Relaxed surfaces of FeInO3 (P63/mmc)

Miller indices refer to the conventional cell with roughly a = 3.3 Å, c = 12.2 Å. A slab's termination, or an adsorbate's site, needn't be the most stable one. Unless it was free, the lattice is the bulk crystal's, which may come from another functional.

A (10-10) slab (8 Fe, 8 In and 24 O atoms), relaxed in r2SCAN:
40
Lattice="3.3324 0 0 0 12.2145 0 0 0 24.9807" pbc="T T F"
O 1.666 7.292 7.169
O 1.666 11.03 7.169
Fe 1.666 9.161 7.461
O 0 3.054 8.123
In 0 6.308 8.166
In 0 12.014 8.166
O 0 9.161 8.39
Fe 1.666 3.054 8.915
O 1.666 0.92 8.981
O 1.666 5.187 8.981
O 0 7.183 10.161
O 0 11.138 10.161
Fe 0 9.161 10.283
O 1.666 3.054 10.847
In 1.666 0.033 11.039
In 1.666 6.074 11.039
O 1.666 9.161 11.23
Fe 0 3.054 11.854
O 0 1.048 11.975
O 0 5.059 11.975
O 1.666 7.155 13.006
O 1.666 11.167 13.006
Fe 1.666 9.161 13.127
O 0 3.054 13.752
In 0 6.14 13.943
In 0 12.181 13.943
O 0 9.161 14.134
Fe 1.666 3.054 14.699
O 1.666 1.076 14.82
O 1.666 5.031 14.82
O 0 7.027 16
O 0 11.295 16
Fe 0 9.161 16.067
O 1.666 3.054 16.592
In 1.666 0.201 16.815
In 1.666 5.907 16.815
O 1.666 9.161 16.858
Fe 0 3.054 17.52
O 0 1.185 17.812
O 0 4.923 17.812

A (10-10) slab with H2O added as an adsorbate (16 Fe, 2 H, 16 In and 49 O atoms, net moment 0.5 μB), relaxed in r2SCAN with the first 54 atoms held:
83
Lattice="6.6647 0 0 0 12.2145 0 0 0 24.9807" pbc="T T F"
O 1.666 7.292 5.919
O 4.999 7.292 5.919
O 1.666 11.03 5.919
O 4.999 11.03 5.919
Fe 1.666 9.161 6.211
Fe 4.999 9.161 6.211
O 0 3.054 6.873
O 3.332 3.054 6.873
In 0 6.308 6.916
In 3.332 6.308 6.916
In 0 12.014 6.916
In 3.332 12.014 6.916
O 0 9.161 7.14
O 3.332 9.161 7.14
O 1.666 0.92 7.731
O 4.999 0.92 7.731
Fe 1.666 3.054 7.665
Fe 4.999 3.054 7.665
O 1.666 5.187 7.731
O 4.999 5.187 7.731
O 0 7.183 8.911
O 3.332 7.183 8.911
O 0 11.138 8.911
O 3.332 11.138 8.911
Fe 0 9.161 9.033
Fe 3.332 9.161 9.033
O 1.666 3.054 9.597
O 4.999 3.054 9.597
In 1.666 0.033 9.789
In 4.999 0.033 9.789
In 1.666 6.074 9.789
In 4.999 6.074 9.789
O 1.666 9.161 9.98
O 4.999 9.161 9.98
Fe 0 3.054 10.604
Fe 3.332 3.054 10.604
O 0 1.048 10.725
O 3.332 1.048 10.725
O 0 5.059 10.725
O 3.332 5.059 10.725
O 1.666 7.155 11.756
O 4.999 7.155 11.756
O 1.666 11.167 11.756
O 4.999 11.167 11.756
Fe 1.666 9.161 11.877
Fe 4.999 9.161 11.877
O 0 3.054 12.502
O 3.332 3.054 12.502
In 0 6.14 12.693
In 3.332 6.14 12.693
In 0 12.181 12.693
In 3.332 12.181 12.693
O 0 9.161 12.884
O 3.332 9.161 12.884
Fe 1.665 3.065 13.431
Fe 4.999 3.025 13.457
O 1.667 1.088 13.561
O 4.999 1.057 13.632
O 1.667 5.048 13.558
O 4.998 5.023 13.555
O 3.348 7.038 14.724
O 6.649 7.036 14.723
O 0.029 11.255 14.73
O 3.308 11.252 14.729
Fe 0.044 9.168 14.796
Fe 3.288 9.168 14.802
O 1.657 3.126 15.305
O 5 3.115 15.346
In 1.667 0.2 15.549
In 1.664 5.947 15.557
In 4.998 5.9 15.554
In 4.992 0.124 15.713
O 1.664 9.079 15.671
O 5.003 9.061 15.739
Fe 3.317 3.093 16.244
Fe 0.009 3.085 16.257
O 0.051 1.25 16.538
O 3.274 1.267 16.509
H 5.004 9.767 16.511
O 0.008 4.955 16.567
O 3.32 4.959 16.563
O 4.898 10.98 17.3
H 5.554 11.139 17.983

A (10-10) slab with H2O added as an adsorbate (16 Fe, 2 H, 16 In and 49 O atoms, net moment 0.2 μB), relaxed in r2SCAN with the first 54 atoms held:
83
Lattice="6.6647 0 0 0 12.2145 0 0 0 24.9807" pbc="T T F"
O 1.666 7.292 5.919
O 4.999 7.292 5.919
O 1.666 11.03 5.919
O 4.999 11.03 5.919
Fe 1.666 9.161 6.211
Fe 4.999 9.161 6.211
O 0 3.054 6.873
O 3.332 3.054 6.873
In 0 6.308 6.916
In 3.332 6.308 6.916
In 0 12.014 6.916
In 3.332 12.014 6.916
O 0 9.161 7.14
O 3.332 9.161 7.14
O 1.666 0.92 7.731
O 4.999 0.92 7.731
Fe 1.666 3.054 7.665
Fe 4.999 3.054 7.665
O 1.666 5.187 7.731
O 4.999 5.187 7.731
O 0 7.183 8.911
O 3.332 7.183 8.911
O 0 11.138 8.911
O 3.332 11.138 8.911
Fe 0 9.161 9.033
Fe 3.332 9.161 9.033
O 1.666 3.054 9.597
O 4.999 3.054 9.597
In 1.666 0.033 9.789
In 4.999 0.033 9.789
In 1.666 6.074 9.789
In 4.999 6.074 9.789
O 1.666 9.161 9.98
O 4.999 9.161 9.98
Fe 0 3.054 10.604
Fe 3.332 3.054 10.604
O 0 1.048 10.725
O 3.332 1.048 10.725
O 0 5.059 10.725
O 3.332 5.059 10.725
O 1.666 7.155 11.756
O 4.999 7.155 11.756
O 1.666 11.167 11.756
O 4.999 11.167 11.756
Fe 1.666 9.161 11.877
Fe 4.999 9.161 11.877
O 0 3.054 12.502
O 3.332 3.054 12.502
In 0 6.14 12.693
In 3.332 6.14 12.693
In 0 12.181 12.693
In 3.332 12.181 12.693
O 0 9.161 12.884
O 3.332 9.161 12.884
Fe 4.999 3.054 13.429
Fe 1.666 3.053 13.483
O 1.666 1.084 13.578
O 4.999 1.074 13.566
O 1.666 5.022 13.577
O 4.999 5.034 13.568
O 0.009 7.027 14.74
O 3.324 7.027 14.74
O 0.005 11.294 14.741
O 3.327 11.294 14.741
Fe 0.004 9.161 14.82
Fe 3.329 9.161 14.82
O 4.999 3.053 15.31
O 1.666 3.057 15.4
In 4.999 5.932 15.55
In 1.666 0.205 15.566
In 4.999 0.181 15.55
In 1.666 5.895 15.566
O 1.666 9.164 15.635
O 4.999 9.156 15.625
Fe 3.374 3.052 16.317
Fe 6.623 3.052 16.317
O 3.339 1.156 16.582
O 6.658 1.156 16.582
O 3.343 4.951 16.586
O 6.655 4.951 16.586
O 4.999 3.081 18.07
H 4.999 3.907 18.568
H 4.999 2.332 18.676

A (10-10) slab with NH3 added as an adsorbate (16 Fe, 3 H, 16 In, 1 N and 48 O atoms, net moment 0.4 μB), relaxed in r2SCAN with the first 54 atoms held:
84
Lattice="6.6647 0 0 0 12.2145 0 0 0 24.9807" pbc="T T F"
O 1.666 7.292 5.919
O 4.999 7.292 5.919
O 1.666 11.03 5.919
O 4.999 11.03 5.919
Fe 1.666 9.161 6.211
Fe 4.999 9.161 6.211
O 0 3.054 6.873
O 3.332 3.054 6.873
In 0 6.308 6.916
In 3.332 6.308 6.916
In 0 12.014 6.916
In 3.332 12.014 6.916
O 0 9.161 7.14
O 3.332 9.161 7.14
O 1.666 0.92 7.731
O 4.999 0.92 7.731
Fe 1.666 3.054 7.665
Fe 4.999 3.054 7.665
O 1.666 5.187 7.731
O 4.999 5.187 7.731
O 0 7.183 8.911
O 3.332 7.183 8.911
O 0 11.138 8.911
O 3.332 11.138 8.911
Fe 0 9.161 9.033
Fe 3.332 9.161 9.033
O 1.666 3.054 9.597
O 4.999 3.054 9.597
In 1.666 0.033 9.789
In 4.999 0.033 9.789
In 1.666 6.074 9.789
In 4.999 6.074 9.789
O 1.666 9.161 9.98
O 4.999 9.161 9.98
Fe 0 3.054 10.604
Fe 3.332 3.054 10.604
O 0 1.048 10.725
O 3.332 1.048 10.725
O 0 5.059 10.725
O 3.332 5.059 10.725
O 1.666 7.155 11.756
O 4.999 7.155 11.756
O 1.666 11.167 11.756
O 4.999 11.167 11.756
Fe 1.666 9.161 11.877
Fe 4.999 9.161 11.877
O 0 3.054 12.502
O 3.332 3.054 12.502
In 0 6.14 12.693
In 3.332 6.14 12.693
In 0 12.181 12.693
In 3.332 12.181 12.693
O 0 9.161 12.884
O 3.332 9.161 12.884
Fe 4.998 3.04 13.431
Fe 1.666 3.068 13.454
O 1.666 1.083 13.567
O 4.999 1.073 13.553
O 1.666 5.038 13.613
O 4.998 5.014 13.553
O 3.34 11.308 14.726
O 6.655 11.307 14.726
O 3.351 7.034 14.751
O 6.646 7.033 14.751
Fe 3.346 9.165 14.815
Fe 6.649 9.165 14.814
O 1.664 3.023 15.346
O 4.995 3.002 15.315
In 4.998 5.876 15.538
In 1.665 0.178 15.554
In 4.997 0.193 15.556
O 1.665 9.271 15.649
In 1.665 5.951 15.661
O 4.998 9.209 15.67
Fe 3.337 3.023 16.258
Fe 6.656 3.022 16.256
O 3.33 1.159 16.578
O 6.663 1.159 16.578
O 3.377 4.861 16.571
O 6.617 4.86 16.571
H 1.66 8.221 17.046
N 1.66 7.281 17.49
H 0.84 7.151 18.068
H 2.484 7.154 18.064

A (10-10) slab (16 Fe, 16 In and 48 O atoms), relaxed in r2SCAN with the first 54 atoms held:
80
Lattice="6.6647 0 0 0 12.2145 0 0 0 24.9807" pbc="T T F"
O 1.666 7.292 5.919
O 4.999 7.292 5.919
O 1.666 11.03 5.919
O 4.999 11.03 5.919
Fe 1.666 9.161 6.211
Fe 4.999 9.161 6.211
O 0 3.054 6.873
O 3.332 3.054 6.873
In 0 6.308 6.916
In 3.332 6.308 6.916
In 0 12.014 6.916
In 3.332 12.014 6.916
O 0 9.161 7.14
O 3.332 9.161 7.14
O 1.666 0.92 7.731
O 4.999 0.92 7.731
Fe 1.666 3.054 7.665
Fe 4.999 3.054 7.665
O 1.666 5.187 7.731
O 4.999 5.187 7.731
O 0 7.183 8.911
O 3.332 7.183 8.911
O 0 11.138 8.911
O 3.332 11.138 8.911
Fe 0 9.161 9.033
Fe 3.332 9.161 9.033
O 1.666 3.054 9.597
O 4.999 3.054 9.597
In 1.666 0.033 9.789
In 4.999 0.033 9.789
In 1.666 6.074 9.789
In 4.999 6.074 9.789
O 1.666 9.161 9.98
O 4.999 9.161 9.98
Fe 0 3.054 10.604
Fe 3.332 3.054 10.604
O 0 1.048 10.725
O 3.332 1.048 10.725
O 0 5.059 10.725
O 3.332 5.059 10.725
O 1.666 7.155 11.756
O 4.999 7.155 11.756
O 1.666 11.167 11.756
O 4.999 11.167 11.756
Fe 1.666 9.161 11.877
Fe 4.999 9.161 11.877
O 0 3.054 12.502
O 3.332 3.054 12.502
In 0 6.14 12.693
In 3.332 6.14 12.693
In 0 12.181 12.693
In 3.332 12.181 12.693
O 0 9.161 12.884
O 3.332 9.161 12.884
Fe 1.666 3.053 13.448
Fe 4.999 3.053 13.448
O 1.666 1.077 13.57
O 4.998 1.077 13.57
O 1.666 5.031 13.57
O 4.999 5.031 13.571
O 0.001 7.027 14.749
O 3.332 7.027 14.749
Fe 0 9.159 14.817
Fe 3.332 9.159 14.817
O 0 11.295 14.75
O 3.333 11.295 14.751
O 1.666 3.055 15.341
O 4.999 3.054 15.342
In 1.666 0.202 15.565
In 4.999 0.203 15.565
In 1.666 5.906 15.565
In 4.998 5.909 15.566
O 1.666 9.159 15.607
O 4.998 9.156 15.607
Fe 0 3.056 16.271
Fe 3.332 3.055 16.271
O 0 1.186 16.563
O 3.332 1.186 16.563
O 0 4.924 16.562
O 3.333 4.924 16.562

A (10-10) slab (16 Fe, 16 In and 48 O atoms), relaxed in HSE06+D4 with the first 54 atoms held:
80
Lattice="6.6647 0 0 0 12.2145 0 0 0 24.9807" pbc="T T F"
O 1.666 7.292 5.919
O 4.999 7.292 5.919
O 1.666 11.03 5.919
O 4.999 11.03 5.919
Fe 1.666 9.161 6.211
Fe 4.999 9.161 6.211
O 0 3.054 6.873
O 3.332 3.054 6.873
In 0 6.308 6.916
In 3.332 6.308 6.916
In 0 12.014 6.916
In 3.332 12.014 6.916
O 0 9.161 7.14
O 3.332 9.161 7.14
O 1.666 0.92 7.731
O 4.999 0.92 7.731
Fe 1.666 3.054 7.665
Fe 4.999 3.054 7.665
O 1.666 5.187 7.731
O 4.999 5.187 7.731
O 0 7.183 8.911
O 3.332 7.183 8.911
O 0 11.138 8.911
O 3.332 11.138 8.911
Fe 0 9.161 9.033
Fe 3.332 9.161 9.033
O 1.666 3.054 9.597
O 4.999 3.054 9.597
In 1.666 0.033 9.789
In 4.999 0.033 9.789
In 1.666 6.074 9.789
In 4.999 6.074 9.789
O 1.666 9.161 9.98
O 4.999 9.161 9.98
Fe 0 3.054 10.604
Fe 3.332 3.054 10.604
O 0 1.048 10.725
O 3.332 1.048 10.725
O 0 5.059 10.725
O 3.332 5.059 10.725
O 1.666 7.155 11.756
O 4.999 7.155 11.756
O 1.666 11.167 11.756
O 4.999 11.167 11.756
Fe 1.666 9.161 11.877
Fe 4.999 9.161 11.877
O 0 3.054 12.502
O 3.332 3.054 12.502
In 0 6.14 12.693
In 3.332 6.14 12.693
In 0 12.181 12.693
In 3.332 12.181 12.693
O 0 9.161 12.884
O 3.332 9.161 12.884
Fe 1.666 3.054 13.408
Fe 4.999 3.054 13.408
O 1.666 1.081 13.552
O 4.999 1.081 13.552
O 1.666 5.027 13.552
O 4.999 5.027 13.552
O 0 6.99 14.737
O 3.332 6.99 14.737
O 0 11.331 14.737
O 3.332 11.331 14.737
Fe 0 9.161 14.834
Fe 3.332 9.161 14.834
O 1.666 3.054 15.309
O 4.999 3.054 15.309
In 1.666 0.206 15.533
In 4.999 0.206 15.533
In 1.666 5.901 15.533
In 4.999 5.901 15.533
O 1.666 9.161 15.627
O 4.999 9.161 15.627
Fe 0 3.054 16.225
Fe 3.332 3.054 16.225
O 0 1.206 16.539
O 3.332 1.206 16.539
O 0 4.901 16.539
O 3.332 4.901 16.539

A (10-10) slab with H2O added as an adsorbate (16 Fe, 2 H, 16 In and 49 O atoms), relaxed in HSE06+D4 with the first 54 atoms held:
83
Lattice="6.6647 0 0 0 12.2145 0 0 0 24.9807" pbc="T T F"
O 1.666 7.292 5.919
O 4.999 7.292 5.919
O 1.666 11.03 5.919
O 4.999 11.03 5.919
Fe 1.666 9.161 6.211
Fe 4.999 9.161 6.211
O 0 3.054 6.873
O 3.332 3.054 6.873
In 0 6.308 6.916
In 3.332 6.308 6.916
In 0 12.014 6.916
In 3.332 12.014 6.916
O 0 9.161 7.14
O 3.332 9.161 7.14
O 1.666 0.92 7.731
O 4.999 0.92 7.731
Fe 1.666 3.054 7.665
Fe 4.999 3.054 7.665
O 1.666 5.187 7.731
O 4.999 5.187 7.731
O 0 7.183 8.911
O 3.332 7.183 8.911
O 0 11.138 8.911
O 3.332 11.138 8.911
Fe 0 9.161 9.033
Fe 3.332 9.161 9.033
O 1.666 3.054 9.597
O 4.999 3.054 9.597
In 1.666 0.033 9.789
In 4.999 0.033 9.789
In 1.666 6.074 9.789
In 4.999 6.074 9.789
O 1.666 9.161 9.98
O 4.999 9.161 9.98
Fe 0 3.054 10.604
Fe 3.332 3.054 10.604
O 0 1.048 10.725
O 3.332 1.048 10.725
O 0 5.059 10.725
O 3.332 5.059 10.725
O 1.666 7.155 11.756
O 4.999 7.155 11.756
O 1.666 11.167 11.756
O 4.999 11.167 11.756
Fe 1.666 9.161 11.877
Fe 4.999 9.161 11.877
O 0 3.054 12.502
O 3.332 3.054 12.502
In 0 6.14 12.693
In 3.332 6.14 12.693
In 0 12.181 12.693
In 3.332 12.181 12.693
O 0 9.161 12.884
O 3.332 9.161 12.884
Fe 1.666 3.054 13.446
Fe 4.999 3.054 13.394
O 4.999 1.073 13.547
O 4.999 5.035 13.548
O 1.666 1.086 13.557
O 1.666 5.022 13.559
O 0.006 7.004 14.727
O 3.326 7.004 14.727
O 0.008 11.319 14.728
O 3.325 11.319 14.728
Fe 0.004 9.161 14.833
Fe 3.329 9.161 14.833
O 4.999 3.051 15.28
O 1.666 3.051 15.371
In 1.666 0.212 15.532
In 4.999 0.18 15.514
In 1.666 5.9 15.532
In 4.999 5.928 15.517
O 1.666 9.159 15.64
O 4.999 9.16 15.631
Fe 3.376 3.055 16.272
Fe 6.621 3.055 16.272
O 3.34 1.172 16.549
O 6.657 1.172 16.549
O 3.339 4.936 16.546
O 6.658 4.936 16.546
O 4.999 3.038 18.044
H 4.999 2.218 18.546
H 4.999 3.793 18.637

A (10-10) slab with NH3 added as an adsorbate (16 Fe, 3 H, 16 In, 1 N and 48 O atoms), relaxed in HSE06+D4 with the first 54 atoms held:
84
Lattice="6.6647 0 0 0 12.2145 0 0 0 24.9807" pbc="T T F"
O 1.666 7.292 5.919
O 4.999 7.292 5.919
O 1.666 11.03 5.919
O 4.999 11.03 5.919
Fe 1.666 9.161 6.211
Fe 4.999 9.161 6.211
O 0 3.054 6.873
O 3.332 3.054 6.873
In 0 6.308 6.916
In 3.332 6.308 6.916
In 0 12.014 6.916
In 3.332 12.014 6.916
O 0 9.161 7.14
O 3.332 9.161 7.14
O 1.666 0.92 7.731
O 4.999 0.92 7.731
Fe 1.666 3.054 7.665
Fe 4.999 3.054 7.665
O 1.666 5.187 7.731
O 4.999 5.187 7.731
O 0 7.183 8.911
O 3.332 7.183 8.911
O 0 11.138 8.911
O 3.332 11.138 8.911
Fe 0 9.161 9.033
Fe 3.332 9.161 9.033
O 1.666 3.054 9.597
O 4.999 3.054 9.597
In 1.666 0.033 9.789
In 4.999 0.033 9.789
In 1.666 6.074 9.789
In 4.999 6.074 9.789
O 1.666 9.161 9.98
O 4.999 9.161 9.98
Fe 0 3.054 10.604
Fe 3.332 3.054 10.604
O 0 1.048 10.725
O 3.332 1.048 10.725
O 0 5.059 10.725
O 3.332 5.059 10.725
O 1.666 7.155 11.756
O 4.999 7.155 11.756
O 1.666 11.167 11.756
O 4.999 11.167 11.756
Fe 1.666 9.161 11.877
Fe 4.999 9.161 11.877
O 0 3.054 12.502
O 3.332 3.054 12.502
In 0 6.14 12.693
In 3.332 6.14 12.693
In 0 12.181 12.693
In 3.332 12.181 12.693
O 0 9.161 12.884
O 3.332 9.161 12.884
Fe 4.998 3.04 13.394
Fe 1.666 3.07 13.417
O 1.666 1.078 13.549
O 4.999 1.067 13.536
O 4.999 5.018 13.536
O 1.666 5.044 13.595
O 3.352 7.019 14.735
O 6.645 7.019 14.735
O 3.339 11.32 14.72
O 6.658 11.32 14.72
Fe 3.347 9.168 14.819
Fe 6.65 9.167 14.819
O 1.666 3.025 15.313
O 4.997 2.998 15.283
In 1.666 0.184 15.523
In 4.998 0.196 15.524
In 4.998 5.874 15.503
In 1.666 5.947 15.624
O 1.666 9.261 15.642
O 4.999 9.2 15.653
Fe 3.339 3.024 16.212
Fe 6.657 3.024 16.211
O 0 1.17 16.546
O 3.332 1.17 16.546
O 3.383 4.852 16.539
O 6.613 4.852 16.538
H 1.668 8.207 16.99
N 1.664 7.268 17.443
H 0.838 7.146 18.013
H 2.481 7.14 18.024
